Relaxed structures from a DFT study of Ir on Ru's site at the prismatic ⟨a⟩ edge dislocation in Ru (P63/mmc)

They can include metastable forms and reference structures, such as a clean host or a free molecule. Learned potentials proposed many of the starting structures, and made any amorphous part.

The defect in the dipole's cell (IrRu647), relaxed in PBEsol with the first 422 atoms held:
648
Lattice="36.5623 0 0 1.2785 27.9945 0 0 0 8.4954" pbc="T T T"
Ru 24.765 1.202 0.001
Ru 27.54 1.221 0.001
Ru 21.99 1.262 0.001
Ru 30.333 1.317 0.001
Ru 19.19 1.385 0.001
Ru 33.139 1.44 0.001
Ru 16.396 1.511 0.001
Ru 13.59 1.647 0.001
Ru 35.95 1.571 0.001
Ru 2.203 1.706 0.001
Ru 5.069 1.844 0.001
Ru 10.767 1.772 0.001
Ru 7.897 1.909 0.001
Ru 26.142 3.534 0.001
Ru 20.654 3.629 0.001
Ru 23.401 3.554 0.001
Ru 28.887 3.576 0.001
Ru 17.89 3.741 0.001
Ru 31.65 3.666 0.001
Ru 34.426 3.784 0.001
Ru 0.657 3.914 0.001
Ru 15.121 3.865 0.001
Ru 12.313 3.998 0.001
Ru 3.474 4.056 0.001
Ru 9.509 4.143 0.001
Ru 6.395 4.243 0.001
Ru 22.066 5.915 0.001
Ru 24.777 5.869 0.001
Ru 27.488 5.876 0.001
Ru 30.207 5.932 0.001
Ru 19.352 6 0.001
Ru 32.933 6.026 0.001
Ru 16.627 6.112 0.001
Ru 35.669 6.143 0.001
Ru 13.882 6.231 0.001
Ru 1.887 6.271 0.001
Ru 4.671 6.44 0
Ru 8.126 6.424 0.002
Ru 11.076 6.373 0.001
Ru 20.774 8.295 0.001
Ru 18.115 8.397 0.001
Ru 34.137 8.417 0.001
Ru 15.479 8.521 0.001
Ru 36.764 8.554 0.001
Ru 2.775 8.739 0.001
Ru 12.884 8.674 0.001
Ru 5.314 8.927 0
Ru 10.343 8.872 0.001
Ru 7.816 8.973 0
Ru 16.89 10.828 0.001
Ru 1.378 11.002 0.001
Ru 14.286 10.968 0.001
Ru 11.699 11.111 0
Ru 3.963 11.15 0
Ru 9.12 11.232 0
Ru 6.54 11.268 0
Ru 15.657 13.281 0.001
Ru 2.6 13.446 0.001
Ru 13.059 13.422 0.001
Ru 10.453 13.534 0
Ru 5.211 13.555 0
Ru 7.834 13.588 0
Ru 14.404 15.726 0.001
Ru 3.868 15.844 0.001
Ru 11.784 15.834 0.001
Ru 6.508 15.903 0
Ru 9.151 15.898 0
Ru 15.769 18.034 0.001
Ru 2.503 18.141 0.001
Ru 13.133 18.141 0.001
Ru 5.159 18.216 0.001
Ru 7.822 18.243 0
Ru 10.483 18.217 0.001
Ru 17.189 20.329 0.001
Ru 1.092 20.422 0.001
Ru 14.523 20.439 0.001
Ru 3.776 20.514 0.001
Ru 11.845 20.524 0.001
Ru 6.469 20.566 0.001
Ru 9.158 20.57 0.001
Ru 15.982 22.708 0.001
Ru 2.343 22.786 0.001
Ru 13.249 22.813 0.001
Ru 5.077 22.868 0.001
Ru 7.804 22.904 0.001
Ru 10.526 22.884 0.001
Ru 20.261 24.809 0.001
Ru 17.467 24.945 0.001
Ru 34.643 24.894 0.001
Ru 37.432 25.022 0.001
Ru 3.651 25.136 0.001
Ru 14.694 25.067 0.001
Ru 6.417 25.216 0.001
Ru 9.171 25.229 0.001
Ru 11.925 25.176 0.001
Ru 21.782 27.03 0.001
Ru 33.114 27.098 0.001
Ru 18.981 27.157 0.001
Ru 35.924 27.229 0.001
Ru 16.175 27.292 0.001
Ru 2.173 27.36 0.001
Ru 13.38 27.418 0.001
Ru 4.981 27.483 0.001
Ru 10.567 27.534 0.001
Ru 7.786 27.562 0.001
Ru 26.152 0.435 2.125
Ru 23.372 0.461 2.125
Ru 28.958 0.516 2.125
Ru 20.559 0.578 2.125
Ru 31.766 0.639 2.125
Ru 17.763 0.703 2.125
Ru 14.957 0.839 2.125
Ru 34.579 0.771 2.125
Ru 0.827 0.902 2.125
Ru 3.659 1.037 2.125
Ru 12.157 0.965 2.125
Ru 6.496 1.134 2.125
Ru 9.307 1.102 2.125
Ru 22.014 2.82 2.125
Ru 24.768 2.768 2.125
Ru 27.522 2.782 2.125
Ru 19.245 2.928 2.125
Ru 30.288 2.863 2.125
Ru 16.472 3.05 2.125
Ru 33.07 2.978 2.125
Ru 35.86 3.106 2.125
Ru 2.108 3.243 2.125
Ru 13.678 3.187 2.125
Ru 10.872 3.315 2.124
Ru 4.968 3.399 2.125
Ru 7.934 3.515 2.124
Ru 23.413 5.112 2.125
Ru 26.134 5.093 2.125
Ru 28.861 5.13 2.125
Ru 20.689 5.183 2.125
Ru 31.595 5.213 2.125
Ru 17.957 5.288 2.125
Ru 34.339 5.323 2.125
Ru 0.541 5.446 2.125
Ru 15.217 5.404 2.125
Ru 12.43 5.527 2.125
Ru 3.346 5.568 2.125
Ru 6.318 5.638 2.125
Ru 9.603 5.611 2.124
Ru 22.092 7.472 2.125
Ru 19.414 7.556 2.125
Ru 32.845 7.577 2.125
Ru 16.748 7.666 2.125
Ru 35.508 7.695 2.125
Ru 1.57 7.84 2.125
Ru 14.112 7.795 2.125
Ru 4.108 8.04 2.125
Ru 6.596 8.019 2.122
Ru 11.534 7.96 2.124
Ru 9.025 8.075 2.125
Ru 18.169 9.961 2.125
Ru 15.552 10.085 2.125
Ru 36.681 10.11 2.125
Ru 12.957 10.219 2.124
Ru 2.706 10.267 2.124
Ru 5.28 10.43 2.124
Ru 10.38 10.374 2.124
Ru 7.823 10.495 2.124
Ru 16.926 12.399 2.125
Ru 14.328 12.541 2.125
Ru 1.331 12.571 2.125
Ru 3.927 12.704 2.124
Ru 11.735 12.678 2.124
Ru 6.529 12.803 2.124
Ru 9.135 12.777 2.124
Ru 15.679 14.852 2.125
Ru 2.579 14.997 2.124
Ru 13.073 14.981 2.124
Ru 5.198 15.096 2.124
Ru 7.83 15.126 2.124
Ru 10.457 15.081 2.124
Ru 14.427 17.294 2.125
Ru 3.847 17.399 2.124
Ru 11.796 17.395 2.124
Ru 6.497 17.454 2.124
Ru 9.149 17.451 2.124
Ru 15.822 19.598 2.125
Ru 2.46 19.695 2.125
Ru 13.163 19.7 2.124
Ru 5.136 19.769 2.124
Ru 7.815 19.795 2.124
Ru 10.493 19.772 2.124
Ru 17.312 21.883 2.125
Ru 1.005 21.973 2.125
Ru 14.585 21.995 2.125
Ru 3.73 22.066 2.125
Ru 6.45 22.121 2.124
Ru 9.16 22.127 2.124
Ru 11.872 22.081 2.124
Ru 18.818 24.131 2.125
Ru 36.076 24.216 2.125
Ru 2.289 24.333 2.125
Ru 16.049 24.255 2.125
Ru 5.052 24.422 2.124
Ru 10.537 24.442 2.125
Ru 13.284 24.367 2.125
Ru 7.796 24.463 2.124
Ru 20.35 26.348 2.125
Ru 34.553 26.429 2.125
Ru 17.544 26.485 2.125
Ru 14.748 26.611 2.125
Ru 37.363 26.559 2.125
Ru 3.606 26.682 2.125
Ru 11.949 26.733 2.125
Ru 6.4 26.777 2.125
Ru 9.174 26.795 2.124
Ru 24.765 1.202 4.249
Ru 27.54 1.221 4.249
Ru 21.99 1.262 4.249
Ru 30.333 1.317 4.249
Ru 19.19 1.385 4.249
Ru 33.139 1.44 4.249
Ru 16.396 1.511 4.249
Ru 13.59 1.647 4.249
Ru 35.95 1.571 4.249
Ru 2.203 1.706 4.249
Ru 5.069 1.844 4.248
Ru 10.767 1.772 4.249
Ru 7.897 1.909 4.248
Ru 26.142 3.534 4.249
Ru 20.654 3.629 4.249
Ru 23.401 3.554 4.249
Ru 28.887 3.576 4.249
Ru 17.89 3.741 4.249
Ru 31.65 3.666 4.249
Ru 34.426 3.784 4.249
Ru 0.657 3.914 4.249
Ru 15.121 3.864 4.249
Ru 12.313 3.998 4.249
Ru 3.474 4.056 4.248
Ru 9.509 4.143 4.249
Ru 6.395 4.243 4.249
Ru 22.066 5.915 4.249
Ru 24.777 5.869 4.249
Ru 27.488 5.876 4.249
Ru 30.207 5.932 4.249
Ru 19.352 6 4.249
Ru 32.933 6.026 4.249
Ru 16.627 6.112 4.249
Ru 35.669 6.143 4.249
Ru 13.882 6.231 4.248
Ru 1.887 6.271 4.248
Ru 4.671 6.439 4.248
Ru 8.126 6.424 4.25
Ru 11.076 6.373 4.249
Ru 20.774 8.295 4.249
Ru 18.115 8.397 4.249
Ru 34.137 8.417 4.249
Ru 15.479 8.521 4.249
Ru 36.764 8.554 4.249
Ru 2.775 8.739 4.248
Ru 12.884 8.674 4.248
Ru 5.314 8.927 4.248
Ru 10.343 8.872 4.249
Ru 7.816 8.973 4.247
Ru 16.89 10.828 4.249
Ru 1.378 11.002 4.248
Ru 14.286 10.968 4.249
Ru 11.699 11.111 4.248
Ru 3.963 11.15 4.248
Ru 9.12 11.232 4.248
Ru 6.54 11.268 4.248
Ru 15.657 13.281 4.249
Ru 2.6 13.446 4.248
Ru 13.059 13.422 4.248
Ru 10.453 13.534 4.248
Ru 5.211 13.555 4.248
Ru 7.834 13.588 4.248
Ru 14.404 15.726 4.248
Ru 3.868 15.844 4.248
Ru 11.784 15.834 4.248
Ru 6.508 15.903 4.248
Ru 9.151 15.898 4.248
Ru 15.769 18.034 4.249
Ru 2.503 18.141 4.248
Ru 13.133 18.141 4.248
Ru 5.159 18.216 4.248
Ru 7.822 18.243 4.248
Ru 10.483 18.217 4.248
Ru 17.189 20.329 4.249
Ru 1.092 20.422 4.249
Ru 14.523 20.439 4.248
Ru 3.776 20.514 4.248
Ru 11.845 20.524 4.248
Ru 6.469 20.566 4.248
Ru 9.158 20.57 4.248
Ru 15.982 22.708 4.249
Ru 2.343 22.786 4.249
Ru 13.249 22.813 4.248
Ru 5.077 22.868 4.248
Ru 7.804 22.904 4.248
Ru 10.526 22.884 4.248
Ru 20.261 24.809 4.249
Ru 17.467 24.945 4.249
Ru 34.643 24.894 4.249
Ru 37.432 25.022 4.249
Ru 3.651 25.136 4.249
Ru 14.694 25.067 4.249
Ru 6.417 25.216 4.248
Ru 9.171 25.229 4.248
Ru 11.925 25.176 4.248
Ru 21.782 27.03 4.249
Ru 33.114 27.098 4.249
Ru 18.981 27.157 4.249
Ru 35.924 27.229 4.249
Ru 16.175 27.292 4.249
Ru 2.173 27.36 4.249
Ru 13.38 27.418 4.249
Ru 4.981 27.483 4.249
Ru 10.567 27.534 4.248
Ru 7.786 27.562 4.248
Ru 26.152 0.435 6.373
Ru 23.372 0.461 6.373
Ru 28.958 0.516 6.373
Ru 20.559 0.578 6.373
Ru 31.766 0.639 6.373
Ru 17.763 0.703 6.373
Ru 14.957 0.839 6.372
Ru 34.579 0.771 6.373
Ru 0.827 0.902 6.372
Ru 3.659 1.037 6.372
Ru 12.157 0.965 6.373
Ru 6.496 1.134 6.372
Ru 9.307 1.102 6.372
Ru 22.014 2.82 6.373
Ru 24.768 2.768 6.373
Ru 27.522 2.782 6.373
Ru 19.245 2.928 6.373
Ru 30.288 2.863 6.373
Ru 16.472 3.05 6.373
Ru 33.07 2.978 6.373
Ru 35.86 3.106 6.372
Ru 2.108 3.243 6.372
Ru 13.678 3.187 6.373
Ru 10.872 3.315 6.372
Ru 4.968 3.399 6.372
Ru 7.934 3.515 6.372
Ru 23.413 5.112 6.373
Ru 26.134 5.093 6.373
Ru 28.861 5.13 6.373
Ru 20.689 5.183 6.373
Ru 31.595 5.213 6.373
Ru 17.957 5.288 6.373
Ru 34.339 5.323 6.372
Ru 0.541 5.446 6.372
Ru 15.217 5.404 6.373
Ru 12.43 5.527 6.373
Ru 3.346 5.568 6.373
Ru 6.318 5.638 6.373
Ru 9.602 5.611 6.372
Ru 22.092 7.472 6.373
Ru 19.414 7.556 6.373
Ru 32.845 7.577 6.372
Ru 16.748 7.666 6.373
Ru 35.508 7.695 6.373
Ru 1.57 7.84 6.373
Ru 14.112 7.795 6.372
Ru 4.108 8.04 6.372
Ru 6.596 8.019 6.37
Ru 11.534 7.96 6.372
Ru 9.025 8.075 6.372
Ru 18.169 9.961 6.373
Ru 15.552 10.085 6.372
Ru 36.681 10.11 6.372
Ru 12.957 10.219 6.372
Ru 2.706 10.267 6.372
Ru 5.28 10.43 6.371
Ru 10.38 10.374 6.372
Ru 7.823 10.495 6.371
Ru 16.926 12.399 6.372
Ru 14.328 12.541 6.372
Ru 1.331 12.571 6.372
Ru 3.927 12.704 6.372
Ru 11.735 12.678 6.372
Ru 6.529 12.803 6.371
Ru 9.135 12.777 6.371
Ru 15.679 14.852 6.372
Ru 2.579 14.997 6.372
Ru 13.073 14.981 6.372
Ru 5.198 15.096 6.371
Ru 7.83 15.126 6.372
Ru 10.457 15.081 6.371
Ru 14.427 17.294 6.372
Ru 3.847 17.399 6.372
Ru 11.796 17.395 6.372
Ru 6.497 17.454 6.372
Ru 9.149 17.451 6.372
Ru 15.822 19.598 6.372
Ru 2.46 19.695 6.372
Ru 13.163 19.7 6.372
Ru 5.136 19.769 6.372
Ru 7.815 19.795 6.372
Ru 10.493 19.772 6.372
Ru 17.312 21.883 6.372
Ru 1.005 21.973 6.372
Ru 14.585 21.995 6.372
Ru 3.73 22.066 6.372
Ru 6.45 22.121 6.372
Ru 9.16 22.127 6.372
Ru 11.872 22.081 6.372
Ru 18.818 24.131 6.372
Ru 36.076 24.216 6.373
Ru 2.289 24.333 6.372
Ru 16.049 24.255 6.372
Ru 5.052 24.422 6.372
Ru 10.537 24.442 6.372
Ru 13.284 24.367 6.372
Ru 7.796 24.463 6.372
Ru 20.35 26.348 6.372
Ru 34.553 26.429 6.373
Ru 17.544 26.485 6.372
Ru 14.748 26.611 6.372
Ru 37.363 26.559 6.372
Ru 3.606 26.682 6.372
Ru 11.949 26.733 6.372
Ru 6.4 26.777 6.372
Ru 9.174 26.795 6.372
Ru 23.445 8.224 0.001
Ru 26.122 8.202 0.001
Ru 28.802 8.229 0.001
Ru 31.477 8.303 0.001
Ru 24.787 10.545 0.002
Ru 27.44 10.543 0.002
Ru 22.142 10.6 0.002
Ru 30.09 10.599 0.002
Ru 19.509 10.701 0.001
Ru 32.726 10.704 0.001
Ru 35.343 10.842 0.001
Ru 23.478 12.915 0.002
Ru 26.106 12.869 0.001
Ru 28.74 12.901 0.001
Ru 20.863 13.014 0.002
Ru 31.357 13.002 0.001
Ru 18.256 13.143 0.001
Ru 33.965 13.14 0.001
Ru 36.563 13.297 0.001
Ru 24.799 15.217 -0.001
Ru 22.2 15.317 0.001
Ru 30.012 15.294 -0.001
Ru 32.606 15.428 0.001
Ru 19.608 15.453 0.001
Ru 17.011 15.596 0.001
Ru 35.201 15.59 0.001
Ru 1.246 15.732 0.001
Ru 23.554 17.62 0.001
Ru 31.232 17.733 0.001
Ru 20.978 17.775 0.002
Ru 18.384 17.91 0.001
Ru 33.818 17.889 0.001
Ru 36.43 18.025 0.001
Ru 24.909 19.924 0.002
Ru 22.4 20.035 0.001
Ru 29.828 19.96 0.001
Ru 19.824 20.199 0.001
Ru 32.368 20.16 0.001
Ru 34.992 20.304 0.001
Ru 24.336 22.387 0.001
Ru 27.633 22.356 0.001
Ru 30.597 22.432 0.001
Ru 21.508 22.468 0.001
Ru 18.721 22.591 0.001
Ru 33.4 22.554 0.001
Ru 36.163 22.677 0.001
Ru 26.01 24.478 0.002
Ru 28.973 24.601 0.001
Ru 23.065 24.681 0.001
Ru 31.834 24.757 0.001
Ru 24.633 26.892 0.001
Ru 27.443 26.863 0.001
Ru 30.282 26.962 0.001
Ru 24.78 7.426 2.125
Ru 27.47 7.431 2.125
Ru 30.161 7.484 2.125
Ru 23.453 9.778 2.125
Ru 26.115 9.754 2.125
Ru 28.779 9.781 2.125
Ru 20.803 9.854 2.125
Ru 31.434 9.857 2.125
Ru 34.069 9.974 2.125
Ru 24.786 12.1 2.125
Ru 27.43 12.094 2.125
Ru 22.152 12.161 2.125
Ru 30.068 12.155 2.125
Ru 19.533 12.269 2.125
Ru 32.691 12.267 2.125
Ru 35.299 12.409 2.125
Ru 26.1 14.402 2.126
Ru 28.728 14.437 2.125
Ru 23.483 14.462 2.125
Ru 20.877 14.572 2.125
Ru 31.337 14.553 2.125
Ru 18.279 14.713 2.125
Ru 33.937 14.702 2.125
Ru 36.534 14.859 2.125
Ir 27.396 16.727 2.126
Ru 24.808 16.767 2.126
Ru 22.237 16.884 2.125
Ru 29.981 16.853 2.126
Ru 19.648 17.027 2.125
Ru 32.559 16.997 2.125
Ru 17.047 17.166 2.125
Ru 35.158 17.157 2.125
Ru 1.211 17.294 2.125
Ru 26.118 19.031 2.126
Ru 23.591 19.122 2.125
Ru 28.623 19.08 2.125
Ru 21.052 19.321 2.125
Ru 31.162 19.261 2.125
Ru 33.735 19.446 2.125
Ru 18.457 19.473 2.125
Ru 36.363 19.582 2.125
Ru 22.863 21.622 2.124
Ru 25.81 21.576 2.124
Ru 29.281 21.558 2.125
Ru 32.055 21.73 2.125
Ru 20.055 21.764 2.125
Ru 34.833 21.856 2.125
Ru 27.552 23.753 2.124
Ru 24.428 23.854 2.124
Ru 30.468 23.947 2.125
Ru 21.626 23.997 2.125
Ru 33.284 24.086 2.125
Ru 26.044 26.085 2.125
Ru 23.172 26.223 2.125
Ru 28.871 26.155 2.125
Ru 31.738 26.294 2.125
Ru 23.445 8.223 4.249
Ru 26.122 8.202 4.249
Ru 28.802 8.229 4.249
Ru 31.477 8.303 4.249
Ru 24.787 10.545 4.249
Ru 27.44 10.543 4.249
Ru 22.142 10.6 4.249
Ru 30.09 10.599 4.249
Ru 19.509 10.701 4.249
Ru 32.725 10.704 4.249
Ru 35.343 10.842 4.249
Ru 23.478 12.915 4.249
Ru 26.106 12.869 4.25
Ru 20.863 13.014 4.249
Ru 31.357 13.002 4.249
Ru 18.256 13.143 4.249
Ru 33.965 13.14 4.249
Ru 36.563 13.297 4.249
Ru 22.2 15.317 4.249
Ru 32.606 15.428 4.249
Ru 19.608 15.453 4.249
Ru 17.011 15.596 4.249
Ru 35.201 15.59 4.249
Ru 1.246 15.732 4.248
Ru 23.554 17.62 4.25
Ru 20.978 17.775 4.249
Ru 18.384 17.91 4.249
Ru 33.818 17.889 4.249
Ru 36.43 18.025 4.249
Ru 24.909 19.924 4.248
Ru 22.4 20.035 4.249
Ru 29.828 19.961 4.249
Ru 19.824 20.199 4.249
Ru 32.367 20.16 4.249
Ru 34.992 20.304 4.249
Ru 24.336 22.387 4.249
Ru 27.633 22.356 4.248
Ru 30.597 22.432 4.248
Ru 21.508 22.468 4.249
Ru 18.721 22.591 4.249
Ru 33.4 22.554 4.249
Ru 36.162 22.677 4.249
Ru 26.01 24.478 4.25
Ru 28.973 24.601 4.248
Ru 23.065 24.681 4.249
Ru 31.834 24.757 4.249
Ru 24.633 26.892 4.249
Ru 27.443 26.863 4.249
Ru 30.282 26.962 4.249
Ru 28.74 12.901 4.25
Ru 24.799 15.217 4.252
Ru 27.407 15.189 4.257
Ru 30.012 15.294 4.252
Ru 26.11 17.504 4.259
Ru 28.659 17.573 4.258
Ru 31.232 17.733 4.25
Ru 27.337 19.982 4.258
Ru 24.78 7.426 6.373
Ru 27.47 7.431 6.373
Ru 30.161 7.484 6.373
Ru 23.453 9.779 6.373
Ru 26.115 9.754 6.373
Ru 28.779 9.781 6.373
Ru 20.803 9.854 6.373
Ru 31.433 9.858 6.373
Ru 34.069 9.974 6.373
Ru 24.785 12.098 6.373
Ru 27.43 12.094 6.373
Ru 22.152 12.162 6.373
Ru 30.069 12.154 6.373
Ru 19.533 12.269 6.373
Ru 32.691 12.267 6.373
Ru 35.299 12.409 6.372
Ru 26.102 14.406 6.373
Ru 28.727 14.441 6.373
Ru 23.483 14.461 6.373
Ru 20.876 14.572 6.373
Ru 31.337 14.553 6.373
Ru 18.279 14.713 6.373
Ru 33.937 14.702 6.373
Ru 36.535 14.859 6.373
Ru 27.396 16.73 6.373
Ru 24.813 16.765 6.373
Ru 22.236 16.884 6.373
Ru 29.975 16.851 6.373
Ru 19.649 17.027 6.373
Ru 32.56 16.997 6.373
Ru 17.047 17.166 6.373
Ru 35.157 17.157 6.373
Ru 1.212 17.294 6.372
Ru 26.117 19.025 6.373
Ru 23.59 19.122 6.373
Ru 28.623 19.074 6.373
Ru 21.051 19.32 6.373
Ru 31.163 19.262 6.373
Ru 33.735 19.446 6.373
Ru 18.457 19.473 6.373
Ru 36.363 19.582 6.373
Ru 22.863 21.622 6.372
Ru 25.812 21.574 6.372
Ru 29.279 21.558 6.373
Ru 32.055 21.73 6.373
Ru 20.055 21.764 6.373
Ru 34.833 21.856 6.373
Ru 27.551 23.753 6.372
Ru 24.429 23.854 6.372
Ru 30.466 23.945 6.373
Ru 21.626 23.997 6.372
Ru 33.284 24.086 6.373
Ru 26.044 26.085 6.373
Ru 23.172 26.224 6.372
Ru 28.871 26.155 6.373
Ru 31.738 26.294 6.373
Ru 27.407 15.189 8.489
Ru 26.11 17.504 8.488
Ru 28.659 17.573 8.489
Ru 27.337 19.982 8.493
